Relaxed structures: I-42d CuAlTe2(001) on P63/mmc MnTe(10-10)

3 cells of CuAlTe2(001) on 4 of MnTe(10-10), with [1-10] along [1-210]; the film is strained by +3.0% and −3.3% in the plane and +0.3% along its normal. The learned potential PET-MAD placed the film on the substrate, for up to three pairs of terminations. DFT then relaxed up to 6 Å on each side of the interface, with the rest of the substrate held and the rest of the film rigid, and the same atoms of each slab alone.

The interface (21 Al, 21 Cu, 56 Mn and 98 Te atoms), relaxed in r2SCAN+rVV10:
196
Lattice="-8.2253 0 0 -4.1127 -13.1428 0 0 0 60.48" pbc="T T F"
Te -10.274 -11.497 6.698
Te -6.161 -11.497 6.698
Te -6.161 -4.926 6.698
Te -2.048 -4.926 6.698
Mn -8.22 -12.981 8.095
Mn -4.107 -12.981 8.095
Mn -8.219 -10.014 8.097
Mn -4.106 -10.014 8.097
Mn -8.22 -6.41 8.095
Mn -4.107 -6.41 8.095
Mn -8.219 -3.443 8.097
Mn -4.106 -3.443 8.097
Te -10.278 -8.212 9.162
Te -6.166 -8.212 9.162
Te -6.166 -1.641 9.162
Te -2.053 -1.641 9.162
Te -8.225 -11.5 10.56
Te -4.113 -11.5 10.56
Te -8.225 -4.928 10.56
Te -4.113 -4.928 10.56
Mn -10.284 -9.838 11.718
Mn -6.171 -9.838 11.718
Mn -10.283 -6.583 11.721
Mn -6.17 -6.583 11.721
Mn -6.171 -3.267 11.718
Mn -2.059 -3.267 11.718
Mn -6.17 -0.011 11.721
Mn -2.057 -0.011 11.721
Te -8.225 -8.214 12.966
Te -4.113 -8.214 12.966
Te -8.225 -1.643 12.966
Te -4.113 -1.643 12.966
Te -10.282 -11.5 14.153
Te -6.169 -11.5 14.153
Te -6.169 -4.928 14.153
Te -2.056 -4.928 14.153
Mn -8.225 -9.857 15.341
Mn -4.113 -9.857 15.341
Mn -8.225 -6.571 15.341
Mn -4.113 -6.571 15.341
Mn -8.225 -3.286 15.341
Mn -4.113 -3.286 15.341
Mn -4.113 0 15.341
Mn 0 0 15.341
Te -10.282 -8.214 16.528
Te -6.169 -8.214 16.528
Te -6.169 -1.643 16.528
Te -2.056 -1.643 16.528
Te -8.225 -11.5 17.715
Te -4.113 -11.5 17.715
Te -8.225 -4.928 17.715
Te -4.113 -4.928 17.715
Mn -10.282 -9.857 18.902
Mn -6.169 -9.857 18.902
Mn -6.169 -6.571 18.902
Mn -2.056 -6.571 18.902
Mn -6.169 -3.286 18.902
Mn -2.056 -3.286 18.902
Mn -6.169 0 18.902
Mn -2.056 0 18.902
Te -8.225 -8.214 20.09
Te -4.113 -8.214 20.09
Te -8.225 -1.643 20.09
Te -4.113 -1.643 20.09
Te -10.282 -11.5 21.277
Te -6.169 -11.5 21.277
Te -6.169 -4.928 21.277
Te -2.056 -4.928 21.277
Mn -8.225 -9.857 22.464
Mn -4.113 -9.857 22.464
Mn -8.225 -6.571 22.464
Mn -4.113 -6.571 22.464
Mn -8.225 -3.286 22.464
Mn -4.113 -3.286 22.464
Mn -4.113 0 22.464
Mn 0 0 22.464
Te -10.282 -8.214 23.651
Te -6.169 -8.214 23.651
Te -6.169 -1.643 23.651
Te -2.056 -1.643 23.651
Te -8.225 -11.5 24.838
Te -4.113 -11.5 24.838
Te -8.225 -4.928 24.838
Te -4.113 -4.928 24.838
Mn -10.268 -6.612 26.02
Mn -6.188 -6.608 25.998
Mn -6.164 -0.033 26.042
Mn -2.058 -0.024 26.04
Mn -10.276 -9.865 26.114
Mn -6.181 -9.868 26.107
Mn -6.179 -3.251 26.102
Mn -2.05 -3.235 26.07
Te -4.126 -8.247 27.176
Te -8.217 -8.24 27.348
Te -8.232 -1.599 27.256
Te -4.102 -1.636 27.271
Te -2.019 -4.772 28.497
Te -6.232 -4.676 28.601
Te -10.229 -11.588 28.693
Te -6.199 -11.557 28.698
Mn -4.151 -6.287 29.083
Mn -8.216 -6.388 29.358
Mn -4.114 -13.118 29.511
Mn -4.075 -0.111 29.557
Mn -10.46 -10.016 30.878
Mn -5.922 -9.963 30.867
Te -4.05 -8.016 31.08
Mn -1.958 -4.112 31.148
Mn -6.381 -3.662 31.229
Te -8.538 -1.917 31.521
Te -8.195 -5.824 32.044
Te -4.647 -0.772 32.2
Te -8.188 -9.947 32.383
Te -4.216 -4.86 32.408
Te -4.098 -11.047 32.575
Cu -4.103 -8.525 33.66
Al -8.271 -7.776 33.805
Al -4.184 -2.748 33.817
Cu -8.262 -12.04 33.882
Cu -8.342 -2.317 34.031
Al -4.104 -12.947 34.276
Te -6.106 -7.751 35.289
Te -10.455 -7.669 35.28
Te -6.31 -3.152 35.383
Te -2.116 -3.223 35.411
Te -6.28 -12.068 35.503
Te -10.182 -12.122 35.574
Al -10.378 -9.829 36.847
Al -6.246 -5.496 36.787
Cu -2.151 -5.506 36.822
Cu -6.25 -9.819 36.863
Cu -6.259 -1.129 36.935
Al -2.16 -1.09 36.925
Te -4.229 -9.898 38.432
Te -8.284 -9.841 38.431
Te -8.341 -5.517 38.432
Te -4.171 -5.46 38.431
Te -8.284 -1.079 38.431
Te -4.229 -1.136 38.432
Al -8.313 -12.06 39.868
Cu -4.194 -12.062 39.852
Cu -8.306 -7.681 39.852
Al -4.2 -7.679 39.868
Al -8.313 -3.298 39.868
Cu -4.194 -3.3 39.852
Te -6.215 -12.093 41.426
Te -10.405 -12.018 41.431
Te -10.327 -7.712 41.426
Te -6.292 -7.636 41.431
Te -6.215 -3.331 41.426
Te -2.179 -3.256 41.431
Cu -10.366 -9.861 42.864
Al -6.255 -9.866 42.855
Cu -6.253 -5.479 42.864
Al -2.143 -5.485 42.855
Al -6.255 -1.104 42.855
Cu -2.14 -1.099 42.864
Te -8.341 -9.898 44.427
Te -4.171 -9.841 44.426
Te -8.284 -5.46 44.426
Te -4.229 -5.517 44.427
Te -8.341 -1.136 44.427
Te -4.171 -1.079 44.426
Cu -8.306 -12.062 45.847
Cu -4.194 -7.681 45.847
Cu -8.306 -3.3 45.847
Al -4.2 -12.06 45.863
Al -8.313 -7.679 45.863
Al -4.2 -3.298 45.863
Te -10.327 -12.093 47.422
Te -6.292 -12.018 47.427
Te -6.215 -7.712 47.422
Te -10.405 -7.636 47.427
Te -6.292 -3.256 47.427
Te -2.102 -3.331 47.422
Al -10.382 -9.888 48.847
Al -6.269 -5.507 48.847
Al -2.157 -1.126 48.847
Cu -6.236 -9.85 48.873
Cu -2.123 -5.47 48.873
Cu -6.236 -1.089 48.873
Te -8.299 -9.756 50.413
Te -4.186 -5.375 50.413
Te -8.299 -0.994 50.413
Te -4.216 -9.885 50.458
Te -8.329 -5.504 50.458
Te -4.216 -1.123 50.458
Al -7.66 -12.009 51.649
Al -3.547 -7.628 51.649
Al -7.66 -3.247 51.649
Cu -5.015 -12.075 51.747
Cu -9.127 -7.694 51.747
Cu -5.015 -3.313 51.747
Te -6.43 -11.79 53.759
Te -2.318 -7.409 53.759
Te -6.43 -3.028 53.759

The strained slab of I-42d CuAlTe2(001) alone (21 Al, 21 Cu and 42 Te atoms), relaxed in r2SCAN+rVV10:
84
Lattice="-8.2253 0 0 -4.1127 -13.1428 0 0 0 35.84" pbc="T T F"
Te -4.568 -10.024 7.056
Te -8.683 -5.642 7.057
Te -4.565 -1.261 7.056
Cu -8.321 -12.985 9.048
Cu -4.205 -8.604 9.046
Cu -8.319 -4.223 9.047
Al -4.285 -11.313 9.115
Al -8.397 -6.932 9.116
Al -4.283 -2.552 9.115
Te -10.361 -12.067 10.4
Te -6.247 -7.686 10.399
Te -2.134 -3.305 10.4
Te -6.402 -12.056 10.456
Te -10.514 -7.675 10.456
Te -6.401 -3.295 10.456
Al -10.346 -9.882 11.889
Cu -6.269 -9.85 11.866
Al -6.233 -5.502 11.889
Cu -2.157 -5.47 11.866
Cu -6.27 -1.09 11.865
Al -2.121 -1.12 11.889
Te -8.28 -9.826 13.449
Te -4.167 -5.445 13.449
Te -8.28 -1.064 13.449
Te -4.225 -9.883 13.45
Te -8.338 -5.502 13.45
Te -4.225 -1.121 13.45
Al -8.309 -12.045 14.886
Cu -4.19 -12.047 14.87
Cu -8.303 -7.666 14.87
Al -4.197 -7.664 14.886
Al -8.309 -3.283 14.886
Cu -4.19 -3.285 14.87
Te -6.211 -12.078 16.444
Te -10.401 -12.002 16.45
Te -10.323 -7.697 16.444
Te -6.288 -7.622 16.45
Te -6.211 -3.316 16.444
Te -2.176 -3.241 16.45
Al -6.252 -9.851 17.873
Cu -10.362 -9.845 17.882
Cu -6.249 -5.465 17.882
Al -2.139 -5.47 17.873
Al -6.252 -1.089 17.873
Cu -2.137 -1.084 17.882
Te -8.338 -9.883 19.446
Te -4.167 -9.826 19.445
Te -4.225 -5.502 19.446
Te -8.28 -5.445 19.445
Te -8.338 -1.121 19.446
Te -4.167 -1.064 19.445
Cu -8.303 -12.047 20.866
Al -4.197 -12.045 20.882
Al -8.309 -7.664 20.882
Cu -4.19 -7.666 20.866
Cu -8.303 -3.285 20.866
Al -4.197 -3.283 20.882
Te -10.323 -12.078 22.44
Te -6.288 -12.002 22.445
Te -6.211 -7.697 22.44
Te -10.401 -7.622 22.445
Te -2.098 -3.316 22.44
Te -6.288 -3.241 22.445
Al -10.378 -9.873 23.865
Cu -6.232 -9.835 23.891
Al -6.266 -5.492 23.865
Cu -2.119 -5.455 23.891
Cu -6.232 -1.073 23.891
Al -2.153 -1.111 23.865
Te -8.295 -9.741 25.432
Te -4.182 -5.36 25.432
Te -8.295 -0.979 25.432
Te -4.212 -9.87 25.476
Te -8.325 -5.489 25.476
Te -4.213 -1.108 25.476
Al -7.656 -11.994 26.667
Al -3.543 -7.613 26.667
Al -7.656 -3.232 26.667
Cu -5.011 -12.06 26.765
Cu -9.124 -7.679 26.765
Cu -5.011 -3.298 26.765
Te -6.427 -11.775 28.777
Te -2.314 -7.394 28.777
Te -6.427 -3.013 28.777
